Relaxed structures from a DFT study of O on C's site at the C core of the basal 90° Shockley partial in SiC (P63mc)

They can include metastable forms and reference structures, such as a clean host or a free molecule. Learned potentials proposed many of the starting structures, and made any amorphous part.

The defect in the dipole's cell (C447OSi448, charge +2), relaxed in r2SCAN:
896
Lattice="19.5527 -20.1928 -1.5565 17.7566 20.1928 1.5522 0 0 12.3107" pbc="T T T"
Si 8.986 -2.379 -0.177
C 17.572 -17.965 -0.022
Si 19.369 -17.338 -0.022
C 19.451 -15.448 -0.02
Si 15.94 -14.791 -0.017
Si 21.242 -14.821 -0.022
C 15.969 -12.905 -0.014
C 21.282 -12.92 -0.019
Si 14.207 -12.272 -0.012
Si 19.512 -12.286 -0.016
Si 24.852 -12.314 -0.022
C 14.206 -10.403 -0.009
C 19.521 -10.395 -0.012
C 24.866 -10.401 -0.015
Si 12.432 -9.79 -0.01
Si 17.744 -9.765 -0.009
Si 23.085 -9.759 -0.013
Si 28.433 -9.771 -0.016
C 12.417 -7.92 -0.012
C 17.723 -7.873 -0.004
C 23.078 -7.846 -0.008
C 28.443 -7.837 -0.01
Si 8.883 -7.335 -0.022
Si 14.175 -7.283 -0.004
Si 19.492 -7.242 -0.005
Si 24.859 -7.206 -0.008
Si 30.236 -7.217 -0.018
C 8.889 -5.478 -0.041
C 14.136 -5.408 0.003
C 19.44 -5.351 -0.001
C 24.832 -5.289 -0.002
C 30.261 -5.293 -0.023
Si 10.653 -4.887 -0.006
Si 5.419 -4.787 -0.023
Si 15.877 -4.748 0.004
Si 21.203 -4.71 -0.004
Si 32.083 -4.699 -0.015
Si 26.62 -4.633 0.027
C 10.658 -3.062 0.008
C 5.507 -2.905 -0.022
C 15.774 -2.857 0.014
C 21.091 -2.811 -0.005
C 32.161 -2.788 -0.022
Si 13.984 -2.254 0.022
Si 3.792 -2.226 -0.012
Si 19.267 -2.199 0.004
Si 24.654 -2.131 0.014
Si 30.377 -2.124 -0.031
C 3.981 -0.333 0
C 19.059 -0.313 0.009
C 35.996 -0.304 -0.015
Si 17.237 0.311 0.026
C 26.57 -2.689 0.082
C 13.749 -0.369 0.053
Si 11.922 0.214 0.115
Si 27.194 0.55 0.338
Si 9.103 0.11 1.264
C 8.135 -2.925 1.441
Si 25.058 0.541 1.433
C 20.226 -17.977 1.519
Si 22.038 -17.358 1.517
C 22.115 -15.463 1.518
C 16.802 -15.432 1.521
Si 18.584 -14.805 1.518
Si 23.917 -14.849 1.513
C 13.324 -12.883 1.527
C 18.622 -12.911 1.522
C 23.951 -12.938 1.518
Si 16.857 -12.279 1.524
Si 22.178 -12.295 1.521
C 11.549 -10.409 1.53
C 16.861 -10.398 1.528
C 22.191 -10.394 1.525
C 27.54 -10.415 1.523
Si 9.774 -9.8 1.527
Si 15.086 -9.775 1.53
Si 20.409 -9.762 1.528
Si 25.761 -9.761 1.524
C 9.768 -7.936 1.518
C 15.066 -7.894 1.533
C 20.393 -7.862 1.533
C 25.763 -7.836 1.529
Si 11.537 -7.329 1.532
Si 16.827 -7.256 1.535
Si 22.169 -7.229 1.532
Si 27.55 -7.199 1.533
C 11.52 -5.474 1.539
C 6.281 -5.422 1.513
C 16.776 -5.371 1.541
C 22.122 -5.331 1.535
C 27.558 -5.273 1.544
Si 8.053 -4.826 1.487
Si 13.249 -4.79 1.542
Si 18.529 -4.727 1.539
Si 23.893 -4.683 1.535
Si 29.384 -4.669 1.53
C 2.897 -2.859 1.526
C 18.416 -2.832 1.543
C 23.783 -2.783 1.536
C 29.451 -2.763 1.529
Si 11.396 -2.316 1.545
Si 6.422 -2.243 1.486
Si 21.941 -2.18 1.537
Si 33.115 -2.182 1.522
C 6.726 -0.397 1.472
C 1.338 -0.313 1.535
C 21.704 -0.293 1.535
C 33.343 -0.284 1.503
Si 3.152 0.308 1.534
Si 19.892 0.331 1.548
Si 35.161 0.34 1.52
Si 29.931 0.406 1.509
C 8.901 2.028 1.468
C 3.344 2.2 1.53
C 19.727 2.222 1.549
Si 10.717 2.706 1.539
Si 5.171 2.805 1.517
Si 21.464 2.873 1.545
Si 31.861 2.902 1.537
C 10.667 4.626 1.541
C 5.241 4.703 1.526
C 16.064 4.709 1.549
C 21.396 4.753 1.548
C 31.919 4.781 1.539
Si 7.053 5.298 1.513
Si 12.454 5.295 1.547
Si 17.833 5.356 1.547
Si 28.425 5.466 1.546
C 7.076 7.222 1.53
C 12.437 7.212 1.545
C 17.797 7.251 1.546
C 23.119 7.288 1.548
C 28.425 7.324 1.543
Si 10.651 7.843 1.541
Si 16.01 7.867 1.546
Si 21.341 7.896 1.546
Si 26.65 7.924 1.549
C 10.657 9.765 1.543
C 16.008 9.763 1.545
C 21.332 9.773 1.544
C 26.644 9.782 1.542
Si 14.229 10.397 1.544
Si 19.56 10.402 1.543
Si 24.869 10.395 1.542
C 14.253 12.307 1.545
C 19.577 12.294 1.541
C 24.869 12.262 1.537
Si 16.043 12.928 1.544
Si 21.353 12.911 1.539
C 16.098 14.825 1.544
C 21.399 14.793 1.537
Si 17.896 15.452 1.542
C 18.004 17.35 1.543
Si 16.255 17.992 1.543
C 13.17 -2.901 1.557
Si 16.609 -2.217 1.554
Si 27.656 -2.114 1.593
C 11.043 -0.45 1.61
C 16.386 -0.332 1.572
Si 14.55 0.278 1.599
C 14.376 2.171 1.564
C 30.082 2.29 1.551
C 24.917 2.382 1.554
Si 16.146 2.818 1.556
Si 26.663 3.004 1.594
C 26.664 4.849 1.57
Si 23.143 5.413 1.552
C 28.153 -0.246 1.698
C 8.895 -5.467 3.038
C 5.537 -2.888 3.04
Si 8.927 -2.405 3.022
Si 24.684 -2.132 3.046
O 8.878 -0.656 3.022
C 30.781 -0.253 3.016
C 24.411 -0.242 3.007
Si 5.872 0.259 3.012
C 6.068 2.151 3.042
Si 7.92 2.713 2.991
C 7.952 4.632 3.039
C 17.568 -17.963 3.055
Si 19.365 -17.336 3.055
C 19.448 -15.446 3.057
Si 15.949 -14.779 3.061
Si 21.239 -14.819 3.055
C 15.975 -12.898 3.064
C 21.28 -12.919 3.058
Si 14.209 -12.274 3.068
Si 19.511 -12.286 3.062
Si 24.854 -12.314 3.055
C 14.208 -10.405 3.07
C 19.52 -10.395 3.066
C 24.867 -10.401 3.062
Si 12.435 -9.795 3.069
Si 17.743 -9.766 3.069
Si 23.085 -9.759 3.065
Si 28.433 -9.769 3.064
C 12.423 -7.93 3.068
C 17.722 -7.874 3.073
C 23.078 -7.846 3.069
C 28.443 -7.836 3.073
Si 8.889 -7.331 3.053
Si 14.177 -7.285 3.072
Si 19.491 -7.243 3.072
Si 24.859 -7.207 3.069
Si 30.236 -7.217 3.074
C 14.139 -5.409 3.077
C 19.438 -5.352 3.077
C 24.834 -5.291 3.07
C 30.263 -5.294 3.081
Si 10.652 -4.858 3.073
Si 5.432 -4.778 3.051
Si 15.878 -4.747 3.081
Si 21.201 -4.711 3.075
Si 32.088 -4.705 3.07
Si 26.622 -4.634 3.073
C 10.643 -2.987 3.1
C 15.773 -2.855 3.091
C 21.087 -2.815 3.076
C 32.176 -2.801 3.073
C 26.575 -2.692 3.071
Si 13.979 -2.252 3.102
Si 3.812 -2.226 3.054
Si 19.265 -2.201 3.082
Si 30.403 -2.131 3.067
C 4.028 -0.334 3.058
C 19.054 -0.315 3.082
C 35.996 -0.302 3.065
Si 0.507 0.325 3.076
Si 17.242 0.311 3.097
Si 22.544 0.366 3.057
Si 32.558 0.372 3.052
C 11.65 2.096 3.103
C 17.07 2.203 3.092
C 22.356 2.25 3.085
C 32.702 2.257 3.072
C 27.525 2.374 3.141
Si 13.442 2.768 3.102
Si 18.821 2.846 3.086
Si 24.066 2.939 3.104
Si 34.486 2.876 3.068
Si 29.278 3.004 3.085
C 13.369 4.669 3.089
C 18.74 4.731 3.085
C 24.031 4.804 3.1
C 29.297 4.849 3.08
Si 9.755 5.266 3.073
Si 15.15 5.329 3.088
Si 20.496 5.38 3.085
Si 31.07 5.441 3.078
Si 25.78 5.454 3.105
C 9.757 7.198 3.079
C 15.119 7.234 3.085
C 20.464 7.267 3.084
C 25.77 7.316 3.091
Si 7.978 7.854 3.071
Si 13.329 7.851 3.084
Si 18.681 7.882 3.084
Si 23.993 7.914 3.086
Si 29.31 7.924 3.083
C 13.331 9.761 3.083
C 18.675 9.77 3.082
C 23.986 9.778 3.081
Si 11.553 10.41 3.082
Si 16.9 10.4 3.082
Si 22.215 10.404 3.081
C 11.57 12.338 3.084
C 16.923 12.3 3.082
C 22.228 12.288 3.077
Si 13.368 12.944 3.082
Si 18.705 12.924 3.08
Si 24.002 12.893 3.073
C 13.412 14.85 3.082
C 18.76 14.814 3.079
Si 20.548 15.44 3.076
Si 15.225 15.464 3.081
C 15.325 17.366 3.081
Si 18.917 17.983 3.082
C 13.675 -0.375 3.154
Si 11.769 0.191 3.197
Si 27.851 0.573 3.414
C 8.089 -2.995 4.544
Si 8.424 0.185 4.469
Si 29.991 0.543 4.497
C 8.803 2.046 4.514
C 20.225 -17.976 4.589
Si 22.036 -17.356 4.588
C 22.114 -15.462 4.59
C 16.8 -15.434 4.599
Si 18.583 -14.806 4.597
Si 23.916 -14.848 4.586
C 13.322 -12.889 4.606
C 18.621 -12.912 4.601
C 23.951 -12.937 4.592
Si 16.857 -12.279 4.604
Si 22.177 -12.294 4.597
C 11.551 -10.41 4.608
C 16.86 -10.398 4.608
C 22.191 -10.394 4.603
C 27.539 -10.414 4.6
Si 9.775 -9.804 4.602
Si 15.086 -9.774 4.609
Si 20.41 -9.761 4.605
Si 25.761 -9.76 4.602
C 9.77 -7.942 4.591
C 15.065 -7.892 4.612
C 20.395 -7.86 4.61
C 25.762 -7.833 4.607
Si 11.538 -7.331 4.604
Si 16.827 -7.256 4.613
Si 22.171 -7.226 4.609
Si 27.545 -7.19 4.612
C 11.525 -5.474 4.607
C 6.269 -5.441 4.591
C 16.776 -5.372 4.619
C 22.129 -5.325 4.612
C 27.536 -5.25 4.622
Si 8.038 -4.865 4.579
Si 13.262 -4.804 4.623
Si 18.529 -4.727 4.617
Si 23.905 -4.676 4.609
Si 29.34 -4.621 4.607
C 2.907 -2.853 4.597
C 13.204 -2.924 4.642
C 18.416 -2.834 4.621
C 23.816 -2.767 4.603
C 29.335 -2.638 4.602
Si 6.402 -2.28 4.589
Si 16.612 -2.219 4.629
Si 21.953 -2.178 4.609
Si 33.126 -2.182 4.602
C 6.65 -0.384 4.614
C 1.373 -0.313 4.614
C 16.402 -0.333 4.634
C 21.708 -0.293 4.592
C 33.348 -0.285 4.598
Si 3.212 0.303 4.62
Si 19.89 0.332 4.614
Si 35.159 0.341 4.604
Si 25.113 0.399 4.593
C 3.367 2.193 4.612
C 14.393 2.174 4.636
C 19.722 2.221 4.625
C 24.958 2.288 4.631
C 30.131 2.384 4.618
Si 10.692 2.674 4.617
Si 5.2 2.783 4.605
Si 16.156 2.822 4.63
Si 21.459 2.873 4.622
Si 31.893 2.942 4.614
C 10.653 4.608 4.62
C 5.252 4.688 4.607
C 16.069 4.711 4.626
C 21.394 4.754 4.624
C 26.662 4.836 4.645
C 31.936 4.807 4.615
Si 7.061 5.29 4.592
Si 12.45 5.287 4.625
Si 17.836 5.358 4.624
Si 23.137 5.424 4.628
Si 28.425 5.455 4.629
C 7.079 7.218 4.607
C 12.434 7.209 4.623
C 17.799 7.253 4.623
C 23.116 7.295 4.625
C 28.425 7.318 4.623
Si 10.651 7.846 4.618
Si 16.011 7.869 4.622
Si 21.339 7.899 4.622
Si 26.651 7.923 4.627
C 10.658 9.767 4.62
C 16.008 9.765 4.621
C 21.331 9.776 4.619
C 26.645 9.78 4.619
Si 14.23 10.399 4.62
Si 19.56 10.404 4.62
Si 24.87 10.396 4.618
C 14.253 12.309 4.621
C 19.58 12.296 4.618
C 24.873 12.268 4.612
Si 16.044 12.929 4.62
Si 21.357 12.915 4.616
C 16.099 14.826 4.619
C 21.408 14.8 4.612
Si 17.898 15.454 4.618
C 18.006 17.353 4.619
Si 16.255 17.993 4.62
Si 11.443 -2.38 4.673
Si 27.39 -2.085 4.662
Si 14.582 0.282 4.653
Si 26.663 2.984 4.668
C 26.896 -0.237 4.765
C 11.032 -0.553 4.899
C 9.512 -0.572 5.668
Si 8.995 -2.398 6.043
C 17.571 -17.965 6.13
Si 19.367 -17.338 6.129
C 19.45 -15.447 6.134
Si 15.94 -14.791 6.139
Si 21.241 -14.82 6.131
C 15.969 -12.905 6.142
C 21.281 -12.919 6.135
Si 14.207 -12.273 6.144
Si 19.512 -12.286 6.139
Si 24.852 -12.312 6.131
C 14.207 -10.403 6.147
C 19.521 -10.395 6.144
C 24.866 -10.399 6.139
Si 12.432 -9.792 6.148
Si 17.744 -9.765 6.146
Si 23.084 -9.758 6.142
Si 28.433 -9.77 6.14
C 12.418 -7.923 6.149
C 23.077 -7.845 6.147
C 28.443 -7.837 6.146
Si 8.888 -7.353 6.129
Si 24.859 -7.206 6.147
Si 30.236 -7.216 6.138
C 8.899 -5.505 6.111
C 30.261 -5.293 6.133
Si 5.418 -4.801 6.128
Si 32.083 -4.699 6.14
C 5.507 -2.912 6.118
C 21.091 -2.811 6.15
C 32.161 -2.788 6.133
Si 3.801 -2.232 6.143
Si 30.376 -2.124 6.124
C 24.269 -0.26 6.11
C 36.003 -0.304 6.135
C 30.64 -0.226 6.079
Si 0.505 0.326 6.142
Si 22.494 0.362 6.141
Si 32.506 0.375 6.121
C 32.693 2.256 6.149
Si 7.954 2.713 6.107
Si 34.482 2.873 6.148
C 7.959 4.635 6.128
Si 7.978 7.857 6.148
C 17.723 -7.873 6.151
Si 14.177 -7.285 6.154
Si 19.491 -7.242 6.15
C 14.14 -5.41 6.164
C 19.44 -5.351 6.154
C 24.832 -5.289 6.153
Si 10.658 -4.898 6.159
Si 15.882 -4.75 6.162
Si 21.203 -4.71 6.151
Si 26.62 -4.632 6.182
C 10.671 -3.071 6.185
C 15.786 -2.859 6.173
C 26.569 -2.688 6.237
Si 14.003 -2.257 6.184
Si 19.267 -2.2 6.158
Si 24.653 -2.131 6.169
C 13.794 -0.37 6.207
C 4.07 -0.34 6.186
C 19.058 -0.313 6.162
Si 5.946 0.247 6.225
Si 17.236 0.311 6.177
C 6.098 2.141 6.162
C 11.691 2.114 6.164
C 17.067 2.203 6.173
C 22.349 2.25 6.158
C 27.514 2.357 6.218
Si 13.466 2.79 6.169
Si 18.821 2.844 6.166
Si 24.063 2.942 6.153
Si 29.27 2.96 6.173
C 13.381 4.684 6.165
C 18.74 4.73 6.164
C 24.029 4.805 6.161
C 29.292 4.823 6.166
Si 9.76 5.275 6.152
Si 15.158 5.336 6.163
Si 20.497 5.379 6.163
Si 31.064 5.431 6.157
Si 25.78 5.452 6.178
C 9.758 7.204 6.156
C 15.124 7.238 6.161
C 20.464 7.266 6.161
C 25.77 7.314 6.167
Si 13.333 7.854 6.159
Si 18.682 7.882 6.161
Si 23.993 7.912 6.163
Si 29.311 7.924 6.161
C 13.334 9.762 6.159
C 18.675 9.77 6.159
C 23.986 9.777 6.157
Si 11.556 10.406 6.159
Si 16.9 10.4 6.16
Si 22.213 10.401 6.158
C 11.575 12.328 6.162
C 16.923 12.3 6.158
C 22.224 12.281 6.155
Si 13.371 12.942 6.161
Si 18.706 12.924 6.157
Si 23.996 12.881 6.151
C 13.418 14.846 6.162
C 18.762 14.816 6.155
Si 20.551 15.442 6.151
Si 15.228 15.463 6.159
C 15.332 17.364 6.159
Si 18.924 17.984 6.156
Si 12.002 0.222 6.269
Si 27.193 0.55 6.495
Si 9.436 0.202 7.434
Si 8.034 -4.883 7.631
C 8.074 -3.038 7.552
Si 25.058 0.541 7.587
C 8.971 2.092 7.59
C 20.22 -17.978 7.668
Si 22.031 -17.355 7.666
C 22.113 -15.461 7.668
C 16.803 -15.432 7.676
Si 18.584 -14.805 7.673
Si 23.915 -14.845 7.663
C 13.325 -12.884 7.683
C 18.622 -12.912 7.677
C 23.951 -12.936 7.67
Si 16.858 -12.279 7.68
Si 22.177 -12.294 7.675
C 11.55 -10.411 7.687
C 16.861 -10.398 7.684
C 22.191 -10.393 7.68
C 27.539 -10.414 7.678
Si 9.774 -9.804 7.684
Si 15.087 -9.776 7.687
Si 20.409 -9.762 7.683
Si 25.761 -9.761 7.679
C 9.769 -7.942 7.676
C 15.068 -7.895 7.691
C 20.393 -7.861 7.688
C 25.763 -7.835 7.685
Si 11.536 -7.329 7.694
Si 16.828 -7.257 7.692
Si 22.168 -7.229 7.687
Si 27.55 -7.199 7.689
C 6.259 -5.452 7.669
C 11.518 -5.471 7.705
C 16.779 -5.372 7.698
C 22.122 -5.331 7.69
C 27.558 -5.273 7.699
Si 13.25 -4.79 7.702
Si 18.531 -4.727 7.696
Si 23.893 -4.683 7.69
Si 29.384 -4.669 7.685
C 2.892 -2.865 7.675
C 13.18 -2.9 7.721
C 18.421 -2.833 7.701
C 23.783 -2.783 7.691
C 29.451 -2.763 7.685
Si 6.378 -2.353 7.672
Si 11.411 -2.314 7.718
Si 16.617 -2.218 7.713
Si 21.941 -2.18 7.693
Si 33.115 -2.182 7.676
Si 27.656 -2.114 7.749
C 1.34 -0.315 7.679
C 16.399 -0.332 7.73
C 21.702 -0.293 7.69
C 33.343 -0.285 7.655
Si 3.152 0.307 7.684
Si 19.89 0.331 7.703
Si 35.159 0.34 7.669
Si 29.931 0.406 7.665
C 3.346 2.198 7.681
C 14.383 2.176 7.723
C 19.725 2.222 7.705
C 30.082 2.29 7.707
C 24.916 2.382 7.709
Si 5.177 2.8 7.677
Si 10.755 2.756 7.691
Si 16.152 2.822 7.713
Si 21.463 2.873 7.701
Si 31.86 2.902 7.693
Si 26.662 3.004 7.75
C 5.244 4.699 7.678
C 10.688 4.657 7.696
C 16.067 4.712 7.705
C 21.395 4.753 7.703
C 26.664 4.849 7.726
C 31.919 4.78 7.694
Si 7.054 5.303 7.665
Si 12.468 5.312 7.703
Si 17.835 5.358 7.703
Si 23.143 5.412 7.707
Si 28.426 5.465 7.701
C 7.076 7.225 7.682
C 12.443 7.223 7.7
C 17.799 7.252 7.7
C 23.119 7.288 7.703
C 28.425 7.324 7.699
Si 10.654 7.847 7.697
Si 16.012 7.869 7.701
Si 21.34 7.895 7.7
Si 26.651 7.923 7.704
C 10.658 9.767 7.698
C 16.008 9.765 7.699
C 21.331 9.771 7.697
C 26.645 9.781 7.697
Si 14.23 10.398 7.699
Si 19.559 10.401 7.698
Si 24.868 10.391 7.696
C 14.253 12.308 7.7
C 19.576 12.293 7.696
C 24.869 12.258 7.69
Si 16.044 12.928 7.698
Si 21.352 12.908 7.693
C 16.099 14.825 7.697
C 21.397 14.791 7.689
Si 17.898 15.452 7.694
C 18.007 17.35 7.693
Si 16.258 17.992 7.695
C 11.184 -0.423 7.802
Si 14.575 0.284 7.762
C 6.754 -0.519 7.871
C 28.153 -0.246 7.854
C 8.271 -0.533 8.644
Si 8.808 -2.358 9.092
Si 7.934 2.719 9.136
C 17.568 -17.965 9.211
Si 19.365 -17.338 9.209
C 19.448 -15.447 9.212
Si 15.95 -14.779 9.217
Si 21.24 -14.819 9.209
C 15.975 -12.898 9.22
C 21.28 -12.919 9.213
Si 14.209 -12.274 9.223
Si 19.511 -12.286 9.217
Si 24.854 -12.315 9.21
C 14.208 -10.406 9.225
C 19.521 -10.395 9.222
C 24.867 -10.402 9.217
Si 12.434 -9.794 9.225
Si 17.743 -9.766 9.224
Si 23.085 -9.759 9.22
Si 28.433 -9.77 9.22
C 12.422 -7.93 9.226
C 17.723 -7.874 9.229
C 23.078 -7.846 9.225
C 28.443 -7.837 9.228
Si 8.885 -7.338 9.211
Si 14.178 -7.285 9.229
Si 19.491 -7.243 9.228
Si 24.859 -7.207 9.224
Si 30.236 -7.217 9.23
C 8.883 -5.481 9.192
C 14.14 -5.409 9.235
C 19.44 -5.352 9.234
C 24.834 -5.291 9.226
C 30.263 -5.294 9.236
Si 5.411 -4.812 9.216
Si 10.623 -4.834 9.222
Si 15.879 -4.747 9.238
Si 21.202 -4.711 9.231
Si 32.088 -4.705 9.225
Si 26.622 -4.634 9.228
C 5.493 -2.935 9.213
C 10.576 -2.942 9.236
C 15.778 -2.854 9.249
C 21.088 -2.815 9.233
C 32.177 -2.802 9.228
C 26.574 -2.692 9.227
Si 3.783 -2.242 9.215
Si 19.267 -2.201 9.24
Si 24.684 -2.131 9.201
Si 30.404 -2.131 9.222
C 3.956 -0.344 9.225
C 19.056 -0.315 9.241
C 30.783 -0.254 9.171
C 35.988 -0.303 9.214
C 24.41 -0.242 9.162
Si 5.752 0.246 9.248
Si 0.493 0.325 9.221
Si 22.544 0.366 9.212
Si 32.559 0.371 9.206
C 6.057 2.138 9.197
C 22.355 2.25 9.24
C 32.703 2.256 9.227
Si 18.821 2.846 9.243
Si 34.486 2.875 9.223
Si 29.278 3.004 9.241
C 7.95 4.639 9.185
C 13.375 4.678 9.245
C 18.74 4.732 9.242
C 29.297 4.849 9.236
Si 9.755 5.274 9.228
Si 15.154 5.334 9.245
Si 20.497 5.38 9.241
Si 31.07 5.44 9.234
C 9.757 7.203 9.234
C 15.122 7.237 9.241
C 20.464 7.266 9.239
C 25.77 7.315 9.247
Si 7.977 7.855 9.227
Si 13.332 7.855 9.241
Si 18.681 7.882 9.239
Si 23.993 7.912 9.242
Si 29.311 7.923 9.239
C 13.332 9.764 9.24
C 18.674 9.768 9.237
C 23.985 9.775 9.236
Si 11.553 10.411 9.238
Si 16.899 10.399 9.238
Si 22.212 10.397 9.236
C 11.57 12.338 9.239
C 16.921 12.299 9.237
C 22.219 12.276 9.232
Si 13.369 12.944 9.238
Si 18.703 12.921 9.235
Si 23.992 12.874 9.229
C 13.412 14.849 9.237
C 18.757 14.811 9.233
Si 20.544 15.433 9.229
Si 15.225 15.463 9.235
C 15.325 17.366 9.233
Si 18.914 17.981 9.231
Si 13.987 -2.248 9.263
C 13.709 -0.368 9.322
Si 17.245 0.312 9.259
C 11.661 2.118 9.266
C 17.07 2.204 9.251
C 27.525 2.374 9.297
Si 13.45 2.78 9.263
Si 24.066 2.939 9.259
C 24.031 4.804 9.255
Si 25.78 5.454 9.26
Si 11.83 0.219 9.387
Si 27.852 0.572 9.57
Si 8.301 0.207 10.454
C 20.221 -17.977 10.747
Si 22.032 -17.355 10.744
C 22.113 -15.461 10.746
Si 23.915 -14.845 10.741
C 23.951 -12.936 10.748
Si 8.019 -4.862 10.723
C 8.047 -3.006 10.676
Si 6.366 -2.286 10.749
C 21.709 -0.293 10.749
Si 25.113 0.399 10.748
Si 29.992 0.542 10.652
C 8.777 2.072 10.672
Si 7.059 5.286 10.746
C 16.802 -15.434 10.755
Si 18.584 -14.807 10.753
C 13.321 -12.888 10.762
C 18.622 -12.913 10.756
Si 16.858 -12.279 10.76
Si 22.177 -12.294 10.752
C 11.549 -10.409 10.763
C 16.861 -10.398 10.763
C 22.191 -10.394 10.758
C 27.539 -10.416 10.755
Si 9.774 -9.8 10.761
Si 15.087 -9.774 10.764
Si 20.41 -9.761 10.761
Si 25.761 -9.761 10.757
C 9.767 -7.937 10.752
C 15.066 -7.893 10.768
C 20.395 -7.86 10.766
C 25.762 -7.834 10.763
Si 11.533 -7.323 10.755
Si 16.827 -7.256 10.769
Si 22.171 -7.226 10.765
Si 27.545 -7.191 10.767
C 6.257 -5.455 10.752
C 11.513 -5.462 10.752
C 16.777 -5.371 10.775
C 22.129 -5.326 10.768
C 27.536 -5.25 10.778
Si 13.252 -4.798 10.773
Si 18.529 -4.727 10.773
Si 23.905 -4.676 10.765
Si 29.34 -4.621 10.762
C 2.891 -2.862 10.758
C 13.184 -2.918 10.786
C 18.416 -2.833 10.778
C 23.817 -2.767 10.759
C 29.336 -2.638 10.758
Si 11.415 -2.362 10.802
Si 16.613 -2.217 10.788
Si 21.954 -2.178 10.766
Si 33.126 -2.182 10.758
Si 27.39 -2.085 10.817
C 6.545 -0.393 10.783
C 1.329 -0.315 10.764
C 16.403 -0.332 10.799
C 33.348 -0.286 10.754
Si 3.14 0.306 10.773
Si 14.583 0.284 10.826
Si 19.892 0.332 10.772
Si 35.159 0.34 10.759
C 3.346 2.196 10.759
C 14.391 2.177 10.799
C 19.722 2.222 10.781
C 24.958 2.288 10.786
C 30.132 2.384 10.774
Si 10.669 2.674 10.774
Si 5.181 2.798 10.75
Si 16.155 2.823 10.79
Si 21.459 2.873 10.778
Si 31.893 2.941 10.769
Si 26.663 2.984 10.823
C 10.648 4.611 10.774
C 5.245 4.697 10.754
C 16.069 4.712 10.783
C 21.394 4.754 10.78
C 26.662 4.836 10.801
C 31.936 4.807 10.771
Si 12.446 5.288 10.78
Si 17.836 5.358 10.781
Si 23.137 5.424 10.784
Si 28.425 5.455 10.784
C 7.079 7.216 10.762
C 12.433 7.209 10.777
C 17.799 7.253 10.779
C 23.116 7.294 10.781
C 28.425 7.317 10.779
Si 10.65 7.845 10.775
Si 16.012 7.869 10.779
Si 21.338 7.897 10.779
Si 26.651 7.922 10.783
C 10.657 9.766 10.776
C 16.008 9.764 10.777
C 21.329 9.772 10.776
C 26.645 9.779 10.776
Si 14.23 10.399 10.777
Si 19.557 10.4 10.776
Si 24.869 10.392 10.774
C 14.253 12.309 10.777
C 19.573 12.29 10.774
C 24.869 12.26 10.769
Si 16.043 12.928 10.776
Si 21.348 12.903 10.772
C 16.097 14.825 10.774
C 21.39 14.784 10.769
Si 17.896 15.451 10.772
C 18.003 17.351 10.771
Si 16.252 17.992 10.773
C 26.895 -0.237 10.92
C 10.994 -0.536 11.013
C 9.44 -0.575 11.658
C 30.641 -0.226 12.235
C 24.27 -0.26 12.266
Si 0.495 0.326 12.305
Si 5.819 0.267 12.329
Si 22.495 0.362 12.297
Si 32.507 0.375 12.277
C 11.665 2.108 12.322
C 6.051 2.158 12.294
C 17.067 2.203 12.33
C 22.35 2.25 12.314
C 32.694 2.256 12.305
Si 7.913 2.694 12.256
Si 13.447 2.783 12.326
Si 18.821 2.844 12.323
Si 24.064 2.942 12.308
Si 34.483 2.872 12.304
Si 29.27 2.96 12.328
C 7.95 4.624 12.29
C 13.373 4.678 12.32
C 18.74 4.73 12.32
C 24.029 4.805 12.316
C 29.292 4.822 12.321
Si 9.75 5.265 12.309
Si 15.152 5.333 12.319
Si 20.496 5.379 12.319
Si 31.064 5.432 12.312
Si 25.78 5.452 12.333
C 9.755 7.198 12.312
C 15.121 7.236 12.317
C 20.464 7.266 12.318
C 25.77 7.314 12.323
Si 13.33 7.85 12.316
Si 7.977 7.853 12.305
Si 18.681 7.881 12.318
Si 23.993 7.912 12.32
Si 29.31 7.925 12.316
C 13.333 9.759 12.315
C 18.674 9.768 12.316
C 23.985 9.776 12.315
Si 11.555 10.405 12.315
Si 16.899 10.399 12.316
Si 22.212 10.398 12.314
C 11.575 12.327 12.317
C 16.921 12.299 12.315
C 22.219 12.276 12.311
Si 13.371 12.942 12.317
Si 18.703 12.921 12.313
Si 23.992 12.875 12.308
C 13.418 14.846 12.318
C 18.756 14.813 12.312
Si 20.544 15.435 12.31
Si 15.228 15.462 12.315
C 15.332 17.364 12.315
Si 18.911 17.982 12.313
C 27.514 2.357 12.373
